Relaxed crystal structures

MnTi2GeO6 (P-31m), relaxed in r2SCAN+U:
{"group": "P-31m", "cell": {"a": 5.198, "c": 5.344}, "sites": [["Mn", "1a", 0, 0, 0], ["Ti", "2c", "1/3", "2/3", 0], ["Ge", "1b", 0, 0, 0.5], ["O", "6k", 0.3552, 0, 0.1968]]}

MnTi2GeO6 (R-3), relaxed in r2SCAN+U:
{"group": "R-3", "cell": {"a": 5.075, "c": 34.741}, "sites": [["Mn", "6c", 0, 0, 0.3217], ["Ti", "6c", 0, 0, 0.0632], ["Ti", "6c", 0, 0, 0.4084], ["Ge", "6c", 0, 0, 0.2063], ["O", "18f", 0.6548, 0.7041, 0.0367], ["O", "18f", 0.67, 1.0037, 0.0986]]}

MnTi2GeO6 (R3), relaxed in r2SCAN+U:
{"group": "R3", "cell": {"a": 5.335, "c": 13.723}, "sites": [["Ti", "3a", 0, 0, 0], ["Ti", "3a", 0, 0, 0.4923], ["Mn", "3a", 0, 0, 0.2733], ["Ge", "3a", 0, 0, 0.7859], ["O", "9b", 0.1102, 0.3452, 0.0611], ["O", "9b", 0.6475, 0.9277, 0.5556]]}

MnTi2GeO6 (P1), relaxed in r2SCAN+U:
{"group": "P1", "cell": {"a": 5.119, "b": 5.134, "c": 11.07, "alpha": 77, "beta": 76.8, "gamma": 60.19}, "sites": [["Mn", "1a", 0, 0, 0], ["Mn", "1a", 0.3144, 0.3137, 0.0718], ["Ti", "1a", 0.4173, 0.3827, 0.7972], ["Ti", "1a", 0.6035, 0.5879, 0.2408], ["Ti", "1a", 0.7264, 0.73, 0.8311], ["Ti", "1a", 0.9143, 0.8992, 0.2749], ["Ge", "1a", 0.138, 0.1028, 0.6495], ["Ge", "1a", 0.2087, 0.1815, 0.4224], ["O", "1a", 0.0409, 0.6515, 0.9145], ["O", "1a", 0.1032, 0.4132, 0.7109], ["O", "1a", 0.2443, 0.869, 0.3639], ["O", "1a", 0.2775, 0.6549, 0.1599], ["O", "1a", 0.4015, 0.0264, 0.9208], ["O", "1a", 0.4494, 0.7691, 0.7077], ["O", "1a", 0.5464, 0.2148, 0.361], ["O", "1a", 0.6578, 0.392, 0.9128], ["O", "1a", 0.6662, 0.911, 0.1504], ["O", "1a", 0.8015, 0.0674, 0.7082], ["O", "1a", 0.8961, 0.5158, 0.3636], ["O", "1a", 0.9215, 0.2745, 0.1566]]}

MnTi2GeO6 (P1), relaxed in r2SCAN+U:
{"group": "P1", "cell": {"a": 5.094, "b": 5.149, "c": 5.471, "alpha": 117.99, "beta": 90.17, "gamma": 119.17}, "sites": [["Mn", "1a", 0, 0, 0], ["Ti", "1a", 0.2778, 0.5544, 0.8377], ["Ti", "1a", 0.4826, 0.9698, 0.4549], ["Ge", "1a", 0.7832, 0.5627, 0.3545], ["O", "1a", 0.0543, 0.4808, 0.1524], ["O", "1a", 0.1655, 0.0416, 0.615], ["O", "1a", 0.4356, 0.0944, 0.1531], ["O", "1a", 0.5813, 0.7316, 0.6247], ["O", "1a", 0.6558, 0.7121, 0.1498], ["O", "1a", 0.8978, 0.4477, 0.6178]]}

TiGe2O4 (P42/mbc), relaxed in r2SCAN+U:
{"group": "P4_2/mbc", "cell": {"a": 8.181, "c": 5.787}, "sites": [["Ti", "4d", 0, 0.5, 0.25], ["Ge", "8h", 0.157, 0.1703, 0], ["O", "8g", 0.6718, 0.1718, 0.25], ["O", "8h", 0.1057, 0.6217, 0]]}

MnTi2GeO6 (P-3), relaxed in r2SCAN+U:
{"group": "P-3", "cell": {"a": 5.071, "c": 45.944}, "sites": [["Ti", "2d", "2/3", "1/3", 0.0059], ["O", "6g", 0.0153, 0.6394, 0.0243], ["Mn", "2c", 0, 0, 0.0449], ["Mn", "2d", "1/3", "2/3", 0.0601], ["O", "6g", 0.3178, 0.0269, 0.0807], ["Ti", "2d", "2/3", "1/3", 0.0991], ["Ti", "2c", 0, 0, 0.1109], ["O", "6g", 0.3492, 0.3055, 0.1293], ["Mn", "2d", "1/3", "2/3", 0.1493], ["Mn", "2d", "2/3", "1/3", 0.1656], ["O", "6g", 0.6549, 0.7031, 0.1852], ["Ti", "2c", 0, 0, 0.2052], ["Ti", "2d", "1/3", "2/3", 0.2145], ["O", "6g", 0.6706, 0.0039, 0.2321], ["Ge", "2d", "2/3", "1/3", 0.2536], ["Ge", "2d", "1/3", "2/3", 0.3114], ["O", "6g", 0.3331, 1.0064, 0.3321], ["Ti", "2d", "2/3", "1/3", 0.3528], ["Ti", "2c", 0, 0, 0.3567], ["O", "6g", 0.3336, 0.3266, 0.3774], ["Ge", "2d", "1/3", "2/3", 0.3981], ["Ge", "2c", 0, 0, 0.4566], ["O", "6g", 0.9998, 0.34, 0.4773], ["Ti", "2d", "1/3", "2/3", 0.4981]]}

MnTi2GeO6 (P-3), relaxed in r2SCAN+U:
{"group": "P-3", "cell": {"a": 5.075, "c": 11.429}, "sites": [["Mn", "2d", "2/3", "1/3", 0.0352], ["Ti", "2c", 0, 0, 0.1914], ["Ti", "2d", "1/3", "2/3", 0.2288], ["Ge", "2d", "2/3", "1/3", 0.3858], ["O", "6g", 0.6544, 0.704, 0.1114], ["O", "6g", 0.6707, 0.0045, 0.2994]]}

MnTi2GeO6 (P-1), relaxed in r2SCAN+U:
{"group": "P-1", "cell": {"a": 5.385, "b": 7.267, "c": 7.273, "alpha": 117.61, "beta": 96.22, "gamma": 105.87}, "sites": [["Mn", "2i", 0.2278, 0.2528, 0.3465], ["Ti", "2i", 0.2602, 0.7741, 0.3486], ["Ti", "2i", 0.2829, 0.2645, 0.8698], ["Ge", "2i", 0.2368, 0.6846, 0.7621], ["O", "2i", 0.0807, 0.9049, 0.2192], ["O", "2i", 0.1317, 0.3713, 0.6682], ["O", "2i", 0.3175, 0.5635, 0.0968], ["O", "2i", 0.3452, 0.631, 0.5052], ["O", "2i", 0.3684, 0.0526, 0.6302], ["O", "2i", 0.4083, 0.215, 0.0883]]}
